Relaxed structures from a DFT study of Nb on Si's site in Si (Fd-3m)

They can include metastable forms and reference structures, such as a clean host or a free molecule. Learned potentials proposed many of the starting structures, and made any amorphous part.

A periodic cell (NbSi215, net moment 1 μB), relaxed in HSE06:
216
Lattice="16.3327 0 0 0 0 16.3327 0 -16.3327 0" pbc="T T T"
Si 6.125 -15.652 0.681
Si 0.695 -15.638 0.693
Si 11.554 -15.637 0.668
Si 3.409 -12.923 0.682
Si 8.84 -12.923 0.68
Si 14.291 -12.929 0.681
Si 0.681 -10.208 0.681
Si 6.125 -10.208 0.681
Si 11.568 -10.208 0.681
Si 3.41 -7.493 0.68
Si 8.84 -7.493 0.682
Si 14.291 -7.487 0.681
Si 0.695 -4.779 0.668
Si 6.125 -4.765 0.681
Si 11.554 -4.779 0.693
Si 3.404 -2.042 0.681
Si 8.845 -2.042 0.681
Nb 14.291 -2.042 0.681
Si 4.764 -14.291 2.042
Si 10.199 -14.282 2.039
Si 15.646 -14.289 2.046
Si 2.042 -11.568 2.042
Si 7.482 -11.566 2.043
Si 12.929 -11.569 2.042
Si 4.767 -8.85 2.043
Si 10.207 -8.848 2.042
Si 15.653 -8.847 2.042
Si 2.051 -6.134 2.039
Si 7.485 -6.126 2.042
Si 12.936 -6.127 2.046
Si 4.764 -3.403 2.042
Si 10.206 -3.397 2.046
Si 2.044 -0.686 2.046
Si 7.485 -0.68 2.042
Si 15.736 -3.486 2.148
Si 12.846 -0.597 2.148
Si 3.403 -15.653 3.403
Si 8.848 -15.654 3.404
Si 14.294 -15.621 3.445
Si 0.68 -12.93 3.403
Si 6.125 -12.93 3.403
Si 11.57 -12.931 3.404
Si 3.403 -10.208 3.403
Si 8.846 -10.208 3.403
Si 14.291 -10.208 3.403
Si 0.679 -7.485 3.404
Si 6.125 -7.487 3.403
Si 11.569 -7.486 3.403
Si 3.402 -4.762 3.404
Si 8.846 -4.763 3.403
Si 14.288 -4.795 3.445
Si 0.712 -2.038 3.445
Si 6.125 -2.042 3.403
Si 11.537 -2.045 3.445
Si 2.041 -14.292 4.764
Si 7.487 -14.29 4.763
Si 12.93 -14.268 4.792
Si 4.764 -11.569 4.764
Si 10.207 -11.57 4.763
Si 15.653 -11.567 4.765
Si 2.042 -8.846 4.763
Si 7.486 -8.847 4.764
Si 12.929 -8.849 4.765
Si 4.763 -6.126 4.763
Si 10.208 -6.124 4.764
Si 15.652 -6.148 4.792
Si 2.065 -3.403 4.792
Si 7.484 -3.403 4.765
Si 12.928 -3.405 4.777
Si 4.765 -0.68 4.765
Si 10.185 -0.68 4.792
Si 15.654 -0.679 4.777
Si 6.125 -15.651 6.124
Si 0.683 -15.65 6.131
Si 11.566 -15.65 6.132
Si 3.403 -12.93 6.124
Si 8.846 -12.929 6.124
Si 14.293 -12.914 6.141
Si 0.682 -10.208 6.124
Si 6.125 -10.208 6.125
Si 11.567 -10.209 6.124
Si 3.403 -7.487 6.124
Si 8.847 -7.486 6.124
Si 14.289 -7.502 6.141
Si 0.683 -4.766 6.132
Si 6.124 -4.766 6.124
Si 11.566 -4.767 6.131
Si 3.419 -2.039 6.141
Si 8.831 -2.044 6.141
Si 14.291 -2.042 6.132
Si 4.765 -14.29 7.484
Si 10.205 -14.288 7.488
Si 15.654 -14.287 7.49
Si 2.043 -11.568 7.484
Si 7.485 -11.569 7.486
Si 12.927 -11.561 7.492
Si 15.655 -8.855 7.492
Si 4.764 -8.847 7.486
Si 10.206 -8.848 7.484
Si 2.045 -6.128 7.488
Si 7.485 -6.127 7.484
Si 12.928 -6.129 7.49
Si 4.772 -3.405 7.492
Si 10.204 -3.404 7.49
Si 15.653 -3.404 7.49
Si 2.046 -0.679 7.49
Si 7.478 -0.678 7.492
Si 12.929 -0.679 7.49
Si 3.406 -15.65 8.847
Si 8.843 -15.65 8.847
Si 14.291 -15.65 8.847
Si 0.683 -12.927 8.847
Si 6.125 -12.93 8.847
Si 11.566 -12.927 8.847
Si 3.403 -10.208 8.847
Si 8.846 -10.208 8.847
Si 14.291 -10.208 8.847
Si 0.683 -7.49 8.847
Si 6.125 -7.486 8.847
Si 11.566 -7.489 8.847
Si 3.406 -4.766 8.847
Si 8.843 -4.766 8.847
Si 14.291 -4.767 8.847
Si 0.683 -2.042 8.847
Si 6.125 -2.042 8.847
Si 11.566 -2.042 8.847
Si 2.045 -14.288 10.206
Si 7.485 -14.29 10.21
Si 12.928 -14.287 10.204
Si 4.764 -11.569 10.208
Si 10.206 -11.568 10.21
Si 15.655 -11.561 10.202
Si 12.927 -8.855 10.202
Si 2.043 -8.848 10.21
Si 7.485 -8.847 10.208
Si 4.765 -6.127 10.21
Si 10.205 -6.128 10.206
Si 15.654 -6.129 10.204
Si 2.046 -3.404 10.204
Si 7.478 -3.405 10.202
Si 12.929 -3.404 10.204
Si 4.771 -0.678 10.202
Si 10.204 -0.679 10.204
Si 15.653 -0.679 10.205
Si 6.124 -15.651 11.57
Si 0.683 -15.65 11.562
Si 11.566 -15.65 11.563
Si 3.403 -12.929 11.57
Si 8.847 -12.93 11.57
Si 14.289 -12.914 11.553
Si 0.682 -10.209 11.57
Si 6.125 -10.208 11.569
Si 11.567 -10.208 11.57
Si 3.403 -7.486 11.57
Si 8.846 -7.487 11.57
Si 14.293 -7.502 11.553
Si 0.683 -4.767 11.563
Si 6.125 -4.766 11.57
Si 11.566 -4.766 11.562
Si 3.418 -2.044 11.553
Si 8.831 -2.039 11.553
Si 14.291 -2.042 11.562
Si 4.763 -14.29 12.931
Si 10.208 -14.292 12.93
Si 15.652 -14.268 12.902
Si 2.043 -11.57 12.931
Si 7.486 -11.569 12.93
Si 12.929 -11.567 12.929
Si 4.764 -8.847 12.93
Si 10.207 -8.846 12.931
Si 15.653 -8.849 12.929
Si 2.041 -6.124 12.93
Si 7.487 -6.126 12.931
Si 12.929 -6.148 12.902
Si 4.765 -3.403 12.929
Si 10.185 -3.403 12.902
Si 15.654 -3.405 12.917
Si 2.065 -0.68 12.902
Si 7.484 -0.68 12.929
Si 12.928 -0.679 12.917
Si 14.287 -15.621 14.249
Si 14.294 -4.795 14.249
Si 0.712 -2.045 14.249
Si 11.537 -2.038 14.249
Si 3.402 -15.654 14.29
Si 8.846 -15.653 14.291
Si 0.679 -12.931 14.29
Si 6.125 -12.93 14.291
Si 11.569 -12.93 14.291
Si 3.403 -10.208 14.291
Si 8.846 -10.208 14.291
Si 14.291 -10.208 14.291
Si 0.68 -7.486 14.291
Si 6.125 -7.487 14.291
Si 11.57 -7.485 14.29
Si 3.403 -4.763 14.291
Si 8.847 -4.762 14.29
Si 6.125 -2.042 14.291
Si 12.846 -3.486 15.546
Si 15.736 -0.597 15.546
Si 12.936 -14.289 15.648
Si 15.646 -6.127 15.648
Si 2.044 -3.397 15.648
Si 10.206 -0.686 15.648
Si 2.051 -14.282 15.655
Si 7.485 -14.291 15.652
Si 4.767 -11.566 15.651
Si 10.207 -11.568 15.652
Si 15.653 -11.569 15.652
Si 7.482 -8.85 15.651
Si 2.042 -8.848 15.652
Si 12.929 -8.847 15.652
Si 4.764 -6.126 15.652
Si 10.199 -6.134 15.655
Si 7.485 -3.403 15.652
Si 4.764 -0.68 15.652

A periodic cell (NbSi215, charge +1), relaxed in HSE06:
216
Lattice="16.3327 0 0 0 0 16.3327 0 -16.3327 0" pbc="T T T"
Si 0.681 -15.652 0.687
Si 6.133 -15.649 0.695
Si 11.565 -15.649 0.68
Si 3.404 -12.929 0.694
Si 8.847 -12.923 0.68
Si 14.288 -12.926 0.686
Si 0.684 -10.2 0.695
Si 6.127 -10.205 0.682
Si 11.572 -10.196 0.675
Si 3.409 -7.485 0.68
Si 8.853 -7.48 0.675
Si 14.298 -7.464 0.659
Si 0.683 -4.767 0.68
Si 6.136 -4.761 0.675
Si 11.582 -4.751 0.656
Si 3.407 -2.045 0.686
Si 8.868 -2.035 0.659
Si 14.294 -2.038 0.672
Si 10.202 -14.29 2.041
Si 15.65 -14.29 2.043
Si 7.484 -11.568 2.043
Si 12.925 -11.563 2.04
Si 4.764 -8.849 2.043
Si 10.207 -8.843 2.038
Si 15.646 -8.841 2.036
Si 2.043 -6.13 2.041
Si 7.489 -6.125 2.038
Si 12.93 -6.118 2.024
Si 4.77 -3.408 2.04
Si 10.215 -3.402 2.024
Si 15.651 -3.403 2.034
Si 2.043 -0.683 2.043
Si 7.491 -0.686 2.036
Si 12.929 -0.681 2.034
Si 4.761 -14.295 2.054
Si 2.037 -11.571 2.054
Si 3.396 -15.659 3.413
Si 14.286 -15.652 3.397
Si 8.832 -15.649 3.394
Si 0.674 -12.937 3.413
Si 6.122 -12.93 3.406
Si 11.563 -12.923 3.4
Si 3.403 -10.211 3.406
Si 8.846 -10.205 3.4
Si 14.287 -10.213 3.407
Si 0.684 -7.5 3.394
Si 6.127 -7.487 3.4
Si 11.572 -7.48 3.391
Si 3.409 -4.77 3.4
Si 8.852 -4.761 3.391
Si 14.291 -4.767 3.391
Si 0.68 -2.046 3.397
Si 6.12 -2.045 3.407
Si 11.565 -2.042 3.391
Si 15.644 -6.15 4.739
Si 12.921 -3.411 4.748
Si 10.183 -0.689 4.739
Si 2.036 -14.297 4.775
Si 7.474 -14.295 4.766
Si 12.919 -14.297 4.756
Si 4.76 -11.572 4.767
Si 10.199 -11.569 4.764
Si 15.643 -11.587 4.782
Si 2.037 -8.859 4.766
Si 7.484 -8.849 4.763
Si 12.925 -8.845 4.758
Si 4.763 -6.133 4.764
Si 10.208 -6.125 4.754
Si 2.036 -3.414 4.756
Si 7.487 -3.408 4.758
Si 4.745 -0.689 4.782
Si 15.645 -0.687 4.753
Si 0.664 -15.669 6.131
Si 6.114 -15.659 6.132
Si 11.523 -15.644 6.084
Si 14.264 -12.953 6.148
Si 3.398 -12.934 6.129
Si 8.833 -12.929 6.124
Si 0.674 -10.218 6.132
Si 6.122 -10.211 6.124
Si 11.563 -10.205 6.118
Si 3.404 -7.499 6.124
Si 8.847 -7.485 6.118
Si 14.288 -7.491 6.121
Si 0.689 -4.81 6.084
Si 6.128 -4.77 6.118
Si 11.566 -4.767 6.119
Si 3.379 -2.068 6.148
Si 8.841 -2.045 6.121
Si 14.285 -2.048 6.102
Si 15.615 -3.485 7.41
Si 12.848 -0.718 7.41
Si 4.752 -14.297 7.491
Si 10.192 -14.288 7.483
Si 15.641 -14.332 7.527
Si 2.036 -11.58 7.491
Si 7.474 -11.571 7.49
Si 12.919 -11.561 7.491
Si 4.761 -8.859 7.49
Si 10.202 -8.846 7.485
Si 15.65 -8.849 7.485
Si 2.044 -6.14 7.483
Si 7.486 -6.13 7.485
Si 12.922 -6.132 7.479
Si 4.772 -3.414 7.491
Si 10.2 -3.41 7.479
Si 2 -0.692 7.527
Si 7.484 -0.683 7.485
Si 8.84 -15.652 8.847
Si 14.04 -15.627 8.821
Si 11.523 -12.889 8.838
Si 8.832 -10.2 8.844
Si 14.286 -10.203 8.847
Si 0.681 -7.492 8.847
Si 6.133 -7.5 8.844
Si 11.565 -7.485 8.844
Si 3.443 -4.81 8.838
Si 8.847 -4.767 8.844
Si 14.279 -4.775 8.845
Si 0.706 -2.292 8.821
Si 11.558 -2.053 8.845
Si 6.13 -2.046 8.847
Si 3.397 -15.669 8.863
Si 0.664 -12.936 8.863
Si 6.114 -12.937 8.854
Si 3.396 -10.218 8.854
Nb 16.157 -0.175 9.703
Si 2 -14.332 10.219
Si 7.484 -14.29 10.21
Si 12.848 -14.216 10.245
Si 4.745 -11.587 10.217
Si 15.645 -11.559 10.215
Si 10.183 -11.544 10.216
Si 2.043 -8.849 10.21
Si 7.491 -8.841 10.214
Si 12.929 -8.839 10.209
Si 4.789 -6.15 10.216
Si 10.243 -6.089 10.205
Si 15.658 -6.124 10.202
Si 2.117 -3.485 10.245
Si 7.493 -3.403 10.209
Si 13.033 -3.3 10.195
Si 4.774 -0.687 10.215
Si 10.208 -0.674 10.202
Si 14.551 -1.781 11.309
Si 11.634 -4.699 11.541
Si 6.13 -15.652 11.574
Si 11.558 -15.65 11.581
Si 3.379 -12.953 11.596
Si 8.841 -12.926 11.572
Si 14.284 -12.907 11.576
Si 0.68 -10.202 11.574
Si 6.12 -10.213 11.573
Si 11.565 -10.196 11.569
Si 3.407 -7.491 11.572
Si 8.868 -7.464 11.562
Si 14.294 -7.478 11.566
Si 0.682 -4.775 11.581
Si 6.137 -4.767 11.569
Si 3.425 -2.048 11.576
Si 8.855 -2.038 11.566
Si 0.706 -15.627 11.82
Si 15.665 -3.3 12.827
Si 13.033 -0.668 12.827
Si 4.772 -14.297 12.941
Si 10.2 -14.284 12.938
Si 2.036 -11.561 12.941
Si 7.487 -11.563 12.935
Si 12.921 -11.553 12.939
Si 4.77 -8.845 12.935
Si 10.215 -8.829 12.93
Si 15.651 -8.839 12.931
Si 2.048 -6.132 12.938
Si 7.503 -6.118 12.93
Si 12.946 -6.094 12.914
Si 4.779 -3.411 12.939
Si 10.239 -3.387 12.914
Si 7.493 -0.681 12.931
Si 15.615 -14.216 13.012
Si 2.117 -0.718 13.012
Si 14.319 -4.699 14.226
Si 11.634 -2.014 14.226
Si 14.279 -15.65 14.302
Si 3.443 -15.644 14.337
Si 8.847 -15.649 14.295
Si 0.689 -12.889 14.337
Si 6.128 -12.923 14.297
Si 11.566 -12.924 14.294
Si 3.409 -10.205 14.297
Si 8.852 -10.196 14.288
Si 14.291 -10.196 14.295
Si 0.683 -7.485 14.295
Si 6.136 -7.48 14.288
Si 11.582 -7.462 14.278
Si 3.408 -4.767 14.294
Si 8.871 -4.751 14.278
Si 0.682 -2.053 14.302
Si 6.137 -2.042 14.295
Si 12.93 -8.829 15.645
Si 10.215 -6.117 15.645
Si 15.655 -6.089 15.617
Si 7.503 -3.402 15.645
Si 12.946 -3.387 15.621
Si 10.243 -0.677 15.617
Si 2.044 -14.288 15.668
Si 7.486 -14.29 15.658
Si 12.922 -14.284 15.66
Si 4.763 -11.569 15.661
Si 10.208 -11.56 15.652
Si 15.644 -11.544 15.677
Si 2.043 -8.846 15.658
Si 7.489 -8.843 15.653
Si 4.773 -6.125 15.652
Si 2.048 -3.41 15.66
Si 4.789 -0.689 15.677
Si 15.658 -0.674 15.652

A periodic cell (NbSi215, charge -1, net moment 2 μB), relaxed in HSE06:
216
Lattice="16.3327 0 0 0 0 16.3327 0 -16.3327 0" pbc="T T T"
Si 6.124 -15.652 0.68
Si 11.573 -15.653 0.679
Si 3.425 -12.908 0.675
Si 8.846 -12.929 0.682
Si 14.292 -12.934 0.679
Si 0.68 -10.209 0.68
Si 6.132 -10.201 0.682
Si 11.568 -10.207 0.682
Si 3.404 -7.487 0.682
Si 8.839 -7.493 0.682
Si 14.291 -7.485 0.68
Si 0.679 -4.76 0.68
Si 6.125 -4.765 0.682
Si 11.547 -4.786 0.675
Si 3.399 -2.041 0.679
Si 8.848 -2.041 0.68
Si 0.763 -15.569 0.764
Si 14.208 -2.124 0.763
Si 4.763 -14.291 2.042
Si 10.21 -14.294 2.038
Si 2.042 -11.57 2.042
Si 7.486 -11.569 2.043
Si 12.933 -11.571 2.038
Si 4.764 -8.847 2.043
Si 10.208 -8.847 2.043
Si 15.652 -8.847 2.042
Si 2.038 -6.123 2.038
Si 7.486 -6.125 2.043
Si 12.929 -6.124 2.042
Si 4.762 -3.4 2.038
Si 10.209 -3.403 2.042
Si 7.486 -0.681 2.042
Si 15.659 -14.264 2.068
Si 15.645 -3.429 2.068
Si 2.068 -0.673 2.068
Si 12.903 -0.688 2.068
Si 3.425 -15.658 3.425
Si 8.846 -15.651 3.404
Si 14.292 -15.653 3.399
Si 0.675 -12.908 3.425
Si 6.124 -12.93 3.403
Si 11.571 -12.932 3.4
Si 3.402 -10.209 3.403
Si 8.848 -10.209 3.403
Si 14.29 -10.207 3.404
Si 0.681 -7.487 3.404
Si 6.124 -7.485 3.403
Si 11.569 -7.485 3.402
Si 3.4 -4.762 3.401
Si 8.847 -4.764 3.402
Si 14.297 -4.786 3.425
Si 0.679 -2.041 3.399
Si 6.125 -2.043 3.404
Si 11.547 -2.036 3.425
Si 2.042 -14.291 4.763
Si 7.486 -14.29 4.764
Si 12.933 -14.294 4.762
Si 4.763 -11.57 4.763
Si 10.21 -11.571 4.762
Si 15.652 -11.553 4.78
Si 2.043 -8.847 4.764
Si 7.486 -8.847 4.764
Si 12.929 -8.847 4.764
Si 4.762 -6.123 4.762
Si 10.208 -6.124 4.763
Si 15.652 -6.14 4.779
Si 2.038 -3.399 4.762
Si 7.486 -3.404 4.764
Si 12.929 -3.403 4.763
Si 4.779 -0.68 4.78
Si 10.192 -0.681 4.779
Si 15.652 -0.681 4.761
Si 0.68 -15.652 6.124
Si 6.132 -15.651 6.132
Si 11.568 -15.651 6.126
Si 3.402 -12.93 6.124
Si 8.848 -12.93 6.124
Si 14.29 -12.929 6.126
Si 0.682 -10.201 6.132
Si 6.124 -10.208 6.125
Si 11.568 -10.209 6.124
Si 3.403 -7.485 6.124
Si 8.847 -7.486 6.125
Si 14.29 -7.493 6.132
Si 0.681 -4.765 6.126
Si 6.124 -4.764 6.124
Si 11.569 -4.763 6.124
Si 3.404 -2.043 6.126
Si 8.839 -2.043 6.132
Si 14.291 -2.041 6.124
Si 4.764 -14.29 7.486
Si 10.208 -14.29 7.486
Si 15.652 -14.291 7.486
Si 2.043 -11.569 7.486
Si 7.486 -11.569 7.486
Si 12.929 -11.569 7.486
Si 4.763 -8.847 7.486
Si 10.208 -8.847 7.486
Si 15.652 -8.847 7.486
Si 2.043 -6.125 7.486
Si 7.486 -6.125 7.486
Si 12.929 -6.125 7.486
Si 4.764 -3.404 7.486
Si 10.208 -3.404 7.486
Si 15.652 -3.403 7.486
Si 2.042 -0.681 7.486
Si 7.486 -0.681 7.486
Si 12.93 -0.681 7.486
Si 3.404 -15.651 8.846
Si 8.839 -15.651 8.84
Si 14.291 -15.652 8.848
Si 0.681 -12.929 8.846
Si 6.124 -12.93 8.848
Si 11.569 -12.93 8.848
Si 3.403 -10.209 8.848
Si 8.847 -10.208 8.847
Si 14.289 -10.201 8.84
Si 0.682 -7.493 8.84
Si 6.124 -7.486 8.847
Si 11.568 -7.485 8.848
Si 3.402 -4.764 8.848
Si 8.848 -4.764 8.848
Si 14.29 -4.765 8.846
Si 0.68 -2.042 8.848
Si 6.132 -2.043 8.84
Si 11.568 -2.043 8.846
Si 2.038 -14.294 10.21
Si 7.486 -14.29 10.208
Si 12.929 -14.291 10.209
Si 4.762 -11.571 10.21
Si 10.208 -11.57 10.209
Si 15.652 -11.553 10.192
Si 2.043 -8.847 10.208
Si 7.486 -8.847 10.208
Si 12.929 -8.847 10.208
Si 4.763 -6.124 10.209
Si 10.21 -6.123 10.21
Si 15.652 -6.141 10.192
Si 2.042 -3.403 10.209
Si 7.486 -3.404 10.208
Si 12.933 -3.399 10.21
Si 4.779 -0.681 10.192
Si 10.192 -0.68 10.192
Si 15.652 -0.681 10.211
Si 11.547 -15.658 11.547
Si 14.297 -12.908 11.547
Si 0.675 -4.786 11.547
Si 3.425 -2.036 11.547
Si 0.679 -15.653 11.573
Si 6.125 -15.651 11.568
Si 3.4 -12.932 11.571
Si 8.847 -12.93 11.569
Si 0.681 -10.207 11.568
Si 6.124 -10.209 11.569
Si 11.569 -10.209 11.569
Si 3.402 -7.485 11.569
Si 8.848 -7.485 11.569
Si 14.29 -7.487 11.568
Si 6.124 -4.764 11.569
Si 11.571 -4.761 11.571
Si 8.846 -2.043 11.568
Si 14.292 -2.04 11.573
Si 4.762 -14.294 12.933
Si 10.209 -14.291 12.93
Si 15.645 -14.264 12.903
Si 2.038 -11.571 12.933
Si 7.486 -11.569 12.929
Si 12.929 -11.57 12.93
Si 4.764 -8.847 12.929
Si 10.208 -8.847 12.929
Si 15.652 -8.847 12.93
Si 2.042 -6.124 12.93
Si 7.486 -6.125 12.929
Si 12.933 -6.123 12.933
Si 4.763 -3.403 12.93
Si 10.21 -3.399 12.933
Si 15.659 -3.429 12.903
Si 2.068 -0.688 12.903
Si 7.486 -0.681 12.93
Si 12.903 -0.673 12.903
Si 14.208 -15.569 14.208
Si 0.763 -2.125 14.208
Si 3.398 -15.653 14.292
Si 8.848 -15.653 14.291
Si 0.679 -12.934 14.292
Si 6.125 -12.929 14.29
Si 11.547 -12.908 14.297
Si 3.404 -10.207 14.29
Si 8.839 -10.201 14.29
Si 14.291 -10.209 14.291
Si 0.68 -7.485 14.291
Si 6.132 -7.493 14.29
Si 11.568 -7.487 14.29
Si 3.425 -4.786 14.297
Si 8.846 -4.765 14.29
Si 14.292 -4.76 14.292
Si 6.124 -2.042 14.291
Si 11.573 -2.041 14.292
Si 12.903 -14.264 15.645
Si 2.068 -3.43 15.645
Si 2.068 -14.264 15.66
Si 7.486 -14.291 15.652
Si 4.779 -11.553 15.652
Si 10.192 -11.553 15.652
Si 15.652 -11.572 15.652
Si 2.042 -8.847 15.652
Si 7.486 -8.847 15.652
Si 12.93 -8.847 15.652
Si 4.779 -6.141 15.652
Si 10.192 -6.14 15.652
Si 15.652 -6.122 15.652
Si 7.486 -3.403 15.652
Si 12.903 -3.429 15.659
Si 4.761 -0.681 15.652
Si 10.211 -0.681 15.652
Nb 15.652 -0.68 15.652

A periodic cell (NbSi215, net moment 1 μB), relaxed in HSE06:
216
Lattice="16.3327 0 0 0 0 16.3327 0 -16.3327 0" pbc="T T T"
Si 0.685 -15.648 0.677
Si 6.132 -15.648 0.68
Si 11.572 -15.648 0.678
Si 3.407 -12.928 0.676
Si 8.85 -12.926 0.677
Si 14.294 -12.925 0.679
Si 0.687 -10.198 0.685
Si 6.129 -10.204 0.677
Si 11.571 -10.206 0.678
Si 3.408 -7.48 0.678
Si 8.85 -7.482 0.677
Si 14.292 -7.489 0.685
Si 0.685 -4.761 0.679
Si 6.129 -4.76 0.677
Si 11.572 -4.759 0.676
Si 3.407 -2.039 0.678
Si 8.847 -2.039 0.68
Si 14.294 -2.038 0.677
Si 4.768 -14.287 2.038
Si 10.211 -14.287 2.038
Si 15.656 -14.287 2.038
Si 2.047 -11.567 2.037
Si 7.49 -11.565 2.038
Si 12.932 -11.567 2.038
Si 4.768 -8.843 2.038
Si 10.211 -8.843 2.038
Si 15.656 -8.843 2.038
Si 2.047 -6.12 2.038
Si 7.49 -6.121 2.038
Si 12.932 -6.12 2.037
Si 4.768 -3.399 2.038
Si 10.211 -3.399 2.038
Si 15.656 -3.399 2.038
Si 2.046 -0.677 2.038
Si 7.489 -0.677 2.038
Si 12.933 -0.677 2.038
Si 3.407 -15.648 3.398
Si 8.847 -15.648 3.396
Si 14.294 -15.648 3.399
Si 0.685 -12.925 3.397
Si 6.129 -12.926 3.399
Si 11.572 -12.928 3.4
Si 3.408 -10.206 3.398
Si 8.85 -10.204 3.399
Si 14.292 -10.198 3.391
Si 0.687 -7.488 3.391
Si 6.129 -7.482 3.399
Si 11.571 -7.48 3.398
Si 3.407 -4.759 3.4
Si 8.85 -4.76 3.399
Si 14.294 -4.761 3.397
Si 0.685 -2.038 3.399
Si 6.132 -2.039 3.396
Si 11.572 -2.039 3.398
Si 15.658 -11.549 4.744
Si 15.654 -6.137 4.744
Si 2.045 -14.287 4.759
Si 7.489 -14.287 4.759
Si 12.935 -14.287 4.761
Si 4.768 -11.567 4.76
Si 10.211 -11.566 4.759
Si 2.048 -8.843 4.756
Si 7.49 -8.843 4.759
Si 12.931 -8.843 4.757
Si 4.768 -6.12 4.759
Si 10.211 -6.12 4.76
Si 2.044 -3.4 4.761
Si 7.49 -3.399 4.759
Si 12.934 -3.399 4.759
Si 4.774 -0.676 4.753
Si 10.205 -0.678 4.753
Si 15.656 -0.677 4.759
Si 11.564 -15.651 6.112
Si 0.679 -15.644 6.119
Si 6.129 -15.648 6.12
Si 3.406 -12.927 6.122
Si 8.852 -12.928 6.12
Si 14.294 -12.898 6.098
Si 0.686 -10.2 6.117
Si 6.129 -10.206 6.119
Si 11.569 -10.202 6.118
Si 3.41 -7.485 6.118
Si 8.85 -7.48 6.119
Si 14.293 -7.486 6.117
Si 0.685 -4.789 6.098
Si 6.128 -4.759 6.12
Si 11.573 -4.76 6.122
Si 3.415 -2.035 6.112
Si 8.85 -2.039 6.12
Si 14.301 -2.042 6.119
Si 4.768 -14.287 7.483
Si 10.213 -14.287 7.484
Si 15.66 -14.245 7.45
Si 2.048 -11.559 7.479
Si 7.49 -11.567 7.48
Si 12.931 -11.558 7.48
Si 4.771 -8.843 7.48
Si 10.208 -8.843 7.48
Si 15.656 -8.843 7.479
Si 2.048 -6.128 7.48
Si 7.489 -6.12 7.48
Si 12.931 -6.128 7.479
Si 4.767 -3.4 7.484
Si 10.211 -3.399 7.483
Si 15.653 -3.441 7.451
Si 2.06 -0.664 7.467
Si 7.49 -0.677 7.481
Si 12.919 -0.689 7.467
Si 3.408 -15.645 8.849
Si 8.85 -15.648 8.843
Si 14.212 -15.542 8.759
Si 0.686 -12.913 8.841
Si 6.13 -12.925 8.843
Si 11.55 -12.898 8.843
Si 3.411 -10.2 8.842
Si 8.843 -10.198 8.841
Si 14.293 -10.201 8.842
Si 0.686 -7.486 8.842
Si 6.136 -7.488 8.841
Si 11.569 -7.486 8.842
Si 3.429 -4.788 8.843
Si 8.849 -4.761 8.843
Si 14.293 -4.774 8.841
Si 0.767 -2.143 8.76
Si 6.129 -2.038 8.843
Si 11.571 -2.042 8.849
Si 7.49 -14.287 10.204
Si 2.077 -14.245 10.2
Si 12.903 -14.246 10.208
Si 15.656 -11.558 10.204
Si 4.783 -11.549 10.202
Si 10.196 -11.549 10.206
Si 2.048 -8.843 10.204
Si 7.49 -8.843 10.204
Si 12.931 -8.843 10.204
Si 4.783 -6.137 10.206
Si 10.196 -6.137 10.202
Si 15.656 -6.129 10.204
Si 2.076 -3.441 10.208
Si 7.49 -3.399 10.204
Si 12.903 -3.441 10.201
Si 4.769 -0.677 10.204
Si 10.211 -0.677 10.204
Nb 15.655 -0.677 10.205
Si 6.129 -15.648 11.566
Si 11.571 -15.645 11.56
Si 0.768 -15.542 11.649
Si 3.429 -12.898 11.566
Si 8.849 -12.925 11.566
Si 14.293 -12.913 11.567
Si 0.686 -10.201 11.567
Si 6.136 -10.198 11.568
Si 11.569 -10.2 11.567
Si 3.411 -7.486 11.567
Si 8.843 -7.488 11.568
Si 14.293 -7.486 11.567
Si 0.686 -4.774 11.567
Si 6.13 -4.761 11.566
Si 11.55 -4.789 11.566
Si 14.211 -2.144 11.649
Si 3.408 -2.042 11.56
Si 8.85 -2.038 11.566
Si 4.767 -14.287 12.925
Si 10.211 -14.288 12.926
Si 2.048 -11.558 12.929
Si 7.489 -11.567 12.928
Si 12.931 -11.559 12.929
Si 4.771 -8.843 12.929
Si 10.208 -8.843 12.929
Si 15.656 -8.843 12.929
Si 2.048 -6.128 12.929
Si 7.49 -6.12 12.928
Si 12.931 -6.128 12.929
Si 4.768 -3.399 12.926
Si 10.212 -3.4 12.925
Si 2.06 -0.689 12.941
Si 7.49 -0.677 12.927
Si 12.919 -0.665 12.941
Si 15.653 -14.246 12.958
Si 15.659 -3.441 12.958
Si 3.415 -15.651 14.297
Si 8.85 -15.648 14.288
Si 14.3 -15.645 14.29
Si 0.685 -12.898 14.311
Si 6.128 -12.928 14.288
Si 11.573 -12.927 14.287
Si 3.41 -10.202 14.291
Si 8.85 -10.206 14.289
Si 14.293 -10.2 14.292
Si 0.686 -7.486 14.292
Si 6.129 -7.48 14.289
Si 11.569 -7.485 14.291
Si 3.406 -4.76 14.287
Si 8.852 -4.759 14.288
Si 14.294 -4.789 14.311
Si 0.678 -2.042 14.289
Si 6.129 -2.039 14.288
Si 11.564 -2.036 14.297
Si 2.044 -14.287 15.648
Si 7.49 -14.287 15.649
Si 12.934 -14.288 15.649
Si 4.768 -11.566 15.649
Si 10.211 -11.567 15.649
Si 7.49 -8.843 15.649
Si 4.768 -6.12 15.649
Si 10.211 -6.12 15.649
Si 2.045 -3.399 15.649
Si 7.489 -3.399 15.649
Si 12.935 -3.4 15.648
Si 15.656 -0.677 15.65
Si 15.654 -11.549 15.664
Si 2.048 -8.843 15.652
Si 12.931 -8.843 15.652
Si 15.658 -6.138 15.665
Si 4.774 -0.678 15.655
Si 10.205 -0.676 15.656
